Relaxed surfaces of V2GeS4 (P-3m1)

Miller indices refer to the conventional cell with roughly a = 7.2 Å, c = 5.9 Å. A slab's termination, or an adsorbate's site, needn't be the most stable one. Unless it was free, the lattice is the bulk crystal's, which may come from another functional.

A (10-12) slab (8 Ge, 32 S and 16 V atoms), relaxed in r2SCAN:
56
Lattice="7.0963 0 0 0 13.7442 0 0 0 25.3794" pbc="T T F"
S 0.081 4.034 7.404
S 1.904 0.122 7.824
S 5.75 0.552 8.021
Ge 3.564 10.318 7.956
S 7.052 7.868 8.158
S 3.545 8.044 8.309
V 0.633 2.082 8.402
V 0.003 5.735 8.842
Ge 3.715 0.86 9.009
V 0.135 12.51 8.982
S 2.999 2.941 9.177
S 5.391 10.777 9.481
S 1.799 10.723 9.596
V 1.672 8.273 9.879
V 5.457 8.26 9.874
S 1.712 5.787 10.507
S 5.391 5.753 10.474
Ge 0.113 2.247 10.846
S 3.635 13.519 11.008
V 3.64 11.07 11.147
S 0.132 13.641 11.079
V 3.519 4.113 11.383
S 3.562 8.65 11.421
S 0.001 8.5 11.778
Ge 0.001 6.255 11.92
S 5.467 2.621 12.282
S 1.759 2.644 12.395
V 5.404 0.115 12.666
V 1.855 0.15 12.716
S 5.307 11.366 12.987
S 1.919 11.389 13.1
Ge 3.549 7.754 13.462
S 3.549 5.509 13.604
S 0.014 5.359 13.961
V 7.067 9.896 13.999
V 0.092 2.939 14.235
S 3.68 0.368 14.303
S 0.087 0.491 14.374
Ge 3.661 11.763 14.537
S 5.26 8.222 14.875
S 1.843 8.256 14.909
V 1.909 5.75 15.508
V 5.22 5.737 15.503
S 5.347 3.287 15.787
S 1.843 3.232 15.902
S 6.547 11.068 16.205
V 3.683 1.499 16.4
Ge 0.167 13.15 16.373
V 3.551 8.275 16.54
V 4.181 11.927 16.98
S 7.093 5.966 17.074
S 3.504 6.141 17.224
Ge 0.016 3.691 17.426
S 2.201 13.457 17.362
S 5.452 0.144 17.559
S 3.629 9.976 17.978

A (0001) slab (8 Ge, 32 S and 16 V atoms), relaxed in r2SCAN:
56
Lattice="7.0963 0 0 0 12.3528 0 0 0 26.6392" pbc="T T F"
Ge 0.004 4.007 7.563
Ge 3.51 10.391 7.727
V 3.507 6.145 8.013
S 0.007 8.252 8.838
S 3.56 2.075 8.875
S 5.394 5.092 8.936
S 7.056 2.153 8.975
S 1.66 5.084 8.991
S 3.529 8.289 8.982
S 1.766 11.304 9.023
S 5.224 11.283 9.002
V 3.503 0.113 10.235
V 5.221 2.993 10.234
V 1.696 9.27 10.241
V 1.867 2.96 10.328
V 7.049 6.372 10.307
V 5.473 9.161 10.275
S 0.012 4.149 11.503
S 3.591 10.294 11.501
S 5.283 1.048 11.834
S 1.851 1.037 11.879
S 3.611 4.028 11.869
S 1.729 7.281 11.86
S 5.381 7.268 11.877
S 0.026 10.24 11.857
Ge 3.596 2.036 12.926
Ge 0.03 8.269 12.937
V 3.557 6.191 13.321
V 0.009 12.345 13.316
Ge 0.049 4.147 13.712
Ge 3.578 10.267 13.7
S 0.063 2.156 14.769
S 1.735 5.136 14.803
S 5.399 5.146 14.758
S 3.574 8.296 14.781
S 1.833 11.268 14.761
S 5.277 11.255 14.777
S 3.561 2.034 15.134
S 0.043 8.242 15.137
V 5.415 3.223 16.31
V 3.501 12.164 16.331
V 1.673 3.191 16.403
V 7.051 6.07 16.403
V 5.244 9.266 16.396
V 1.925 9.375 16.363
S 5.208 1.099 17.646
S 5.314 7.232 17.614
S 1.676 7.254 17.636
S 1.846 1.091 17.702
S 3.508 4.03 17.663
S 7.077 10.247 17.655
S 0.012 4.108 17.763
S 3.555 10.284 17.799
V 7.056 0.038 18.624
Ge 7.058 8.146 18.91
Ge 3.552 2.176 19.074

A (01-11) slab (12 Ge, 48 S and 24 V atoms), relaxed in r2SCAN with the first 28 atoms held:
84
Lattice="9.3185 0 0 3.9055 13.1776 0 0 0 26.1131" pbc="T T F"
S 2.334 4.818 11.591
S 8.946 11.407 11.591
S 3.495 1.472 11.769
S 10.107 8.061 11.769
V 1.318 2.547 11.977
V 4.689 5.778 12.015
V 9.366 5.773 12.029
V 7.93 9.136 11.977
V 6.659 12.362 12.029
V 11.301 12.367 12.015
S 8.457 3.534 12.155
S 5.751 10.123 12.155
S 0.434 0.19 12.367
S 7.046 6.778 12.367
S 6.381 0.774 13.785
Ge 7.042 2.93 13.772
S 5.047 3.972 13.83
S 3.675 7.363 13.785
Ge 4.335 9.519 13.772
S 11.659 10.561 13.83
V 4.017 1.659 14.103
V 10.629 8.247 14.103
Ge 1.058 0.456 14.514
S 1.706 2.616 14.49
S 9.655 5.964 14.522
Ge 7.67 7.045 14.514
S 8.318 9.204 14.49
S 6.948 12.553 14.522
S 7.304 2.947 7.302
S 4.597 9.536 7.302
S 6.324 6.421 7.463
S 12.936 13.01 7.463
S 3.117 5.186 7.622
S 9.728 11.774 7.622
V 6.945 0.755 7.907
V 5.37 4.204 7.856
V 4.239 7.343 7.907
V 11.982 10.793 7.856
V 1.85 0.753 8.126
S 4.241 1.762 8.093
V 8.462 7.341 8.126
S 10.853 8.351 8.093
Ge 1.784 4.613 9.371
Ge 8.396 11.201 9.371
S 0.947 2.471 9.497
S 7.559 9.06 9.497
S 8.984 5.506 9.558
S 6.278 12.095 9.558
V 7.876 3.252 9.732
V 5.17 9.84 9.732
Ge 4.933 2.044 10.186
S 5.609 4.197 10.246
Ge 11.545 8.633 10.186
S 12.221 10.786 10.246
S 6.945 0.986 10.272
S 4.238 7.575 10.272
S 7.667 3.201 15.906
S 4.961 9.79 15.906
S 6.091 6.438 15.954
S 12.703 13.027 15.954
V 6.613 0.932 16.338
V 3.906 7.521 16.338
V 5.33 4.158 16.374
V 10.084 4.158 16.368
V 7.378 10.747 16.368
V 11.942 10.747 16.374
S 4.481 1.885 16.513
S 11.093 8.474 16.513
S 3.12 5.16 16.632
S 9.732 11.748 16.632
V 0.236 0.128 18.109
S 1.104 2.321 18.094
S 9.008 5.726 18.077
V 6.848 6.717 18.109
S 7.715 8.91 18.094
S 6.302 12.314 18.077
Ge 3.206 1.304 18.516
Ge 9.818 7.892 18.516
S 7.264 1.02 18.6
S 4.557 7.609 18.6
S 5.905 4.475 18.665
S 12.517 11.064 18.665
Ge 3.798 5.421 18.932
Ge 10.41 12.01 18.932

A (01-12) slab (8 Ge, 32 S and 16 V atoms, net moment 0.1 μB), relaxed in r2SCAN with the first 21 atoms held:
56
Lattice="7.0963 0 0 0 13.7564 0 0 0 26.113" pbc="T T F"
S 7.087 12.537 10.941
V 0.045 1.329 11.363
V 0.068 8.207 11.363
S 7.087 3.877 11.785
S 3.506 3.943 12.028
S 5.376 9.81 12.223
S 1.759 9.826 12.286
V 5.28 5.392 12.741
V 1.732 5.473 12.697
Ge 7.095 11.171 12.734
Ge 3.547 13.451 12.703
S 5.307 1.039 13.151
S 1.828 1.055 13.214
S 7.054 6.922 13.41
S 3.539 6.988 13.652
V 3.616 2.658 14.075
V 3.593 9.536 14.075
S 3.539 12.084 14.497
S 7.054 12.15 14.739
S 1.828 4.26 14.935
S 5.307 4.277 14.998
Ge 3.605 10.807 7.199
S 1.848 12.246 7.926
S 5.266 12.223 8.019
S 3.632 4.648 8.423
V 3.505 13.563 8.988
V 3.604 6.875 9.227
S 0.102 9.412 9.218
S 3.577 9.424 9.165
S 5.195 1.522 9.596
S 1.868 1.555 9.612
Ge 7.054 5.097 9.759
Ge 3.553 3.022 9.915
V 1.743 10.985 9.922
V 5.499 10.811 9.97
S 1.678 6.624 10.553
S 5.414 6.657 10.692
S 3.6 12.233 10.839
Ge 0.029 7.879 15.38
V 1.87 0.011 15.469
V 5.218 13.739 15.478
Ge 3.529 5.792 15.712
S 1.785 9.219 15.869
S 5.398 9.271 15.857
S 3.576 1.442 16.237
S 0.001 1.454 16.283
V 0.043 3.908 16.42
V 0.056 10.809 16.836
S 0.014 6.546 17.231
S 1.724 12.449 17.457
S 5.418 12.443 17.468
V 1.645 8.223 18.014
V 5.503 8.326 18.033
Ge 0.017 0.082 18.33
S 0.084 9.636 18.976
S 3.564 7.91 19.143
